Relaxed crystal structures

PaOS (P4/nmm), relaxed in PBE:
{"group": "P4/nmm", "origin": 2, "cell": {"a": 3.813, "c": 6.772}, "sites": [["Pa", "2c", 0.25, 0.25, 0.2053], ["S", "2c", 0.25, 0.25, 0.6379], ["O", "2a", 0.75, 0.25, 0]]}

Pa2O5 (C2/c), relaxed in PBE:
{"group": "C2/c", "cell": {"a": 14.38, "b": 5.278, "c": 6.158, "beta": 105.6}, "sites": [["Pa", "8f", 0.1401, 0.2523, 0.27], ["O", "4e", 0, 0.1107, 0.25], ["O", "8f", 0.1083, 0.4316, 0.9574], ["O", "8f", 0.2944, 0.4185, 0.3887]]}

PaO2F (P-3m1), relaxed in PBE:
{"group": "P-3m1", "cell": {"a": 3.775, "c": 4.622}, "sites": [["Pa", "1a", 0, 0, 0], ["F", "1b", 0, 0, 0.5], ["O", "2d", "1/3", "2/3", 0.1334]]}

Pa2O5 (R-3m), relaxed in PBE:
{"group": "R-3m", "cell": {"a": 3.886, "c": 22.108}, "sites": [["Pa", "6c", 0, 0, 0.095], ["O", "3a", 0, 0, 0], ["O", "6c", 0, 0, 0.1997], ["O", "6c", 0, 0, 0.4111]]}

Pa3O6Cl (R-3m), relaxed in PBE:
{"group": "R-3m", "cell": {"a": 3.842, "c": 35.866}, "sites": [["Cl", "3a", 0, 0, 0], ["Pa", "3b", 0, 0, 0.5], ["Pa", "6c", 0, 0, 0.0777], ["O", "6c", 0, 0, 0.1446], ["O", "6c", 0, 0, 0.27], ["O", "6c", 0, 0, 0.4352]]}

Pa3O4N2Cl (R-3m), relaxed in PBE:
{"group": "R-3m", "cell": {"a": 3.823, "c": 35.432}, "sites": [["Cl", "3a", 0, 0, 0], ["Pa", "3b", 0, 0, 0.5], ["Pa", "6c", 0, 0, 0.0789], ["O", "6c", 0, 0, 0.1468], ["O", "6c", 0, 0, 0.2705], ["N", "6c", 0, 0, 0.4367]]}

Pa3O4N2Br (R-3m), relaxed in PBE:
{"group": "R-3m", "cell": {"a": 3.827, "c": 36.333}, "sites": [["Br", "3a", 0, 0, 0], ["Pa", "3b", 0, 0, 0.5], ["Pa", "6c", 0, 0, 0.0812], ["O", "6c", 0, 0, 0.1472], ["O", "6c", 0, 0, 0.2679], ["N", "6c", 0, 0, 0.4384]]}

Pa3O4N2Br (R3m), no spin, relaxed in PBE:
{"group": "R3m", "cell": {"a": 3.825, "c": 36.415}, "sites": [["Br", "3a", 0, 0, 0], ["Pa", "3a", 0, 0, 0.4976], ["Pa", "3a", 0, 0, 0.0791], ["Pa", "3a", 0, 0, 0.9162], ["N", "3a", 0, 0, 0.1415], ["O", "3a", 0, 0, 0.7319], ["O", "3a", 0, 0, 0.4326], ["O", "3a", 0, 0, 0.8515], ["O", "3a", 0, 0, 0.2665], ["N", "3a", 0, 0, 0.5599]]}
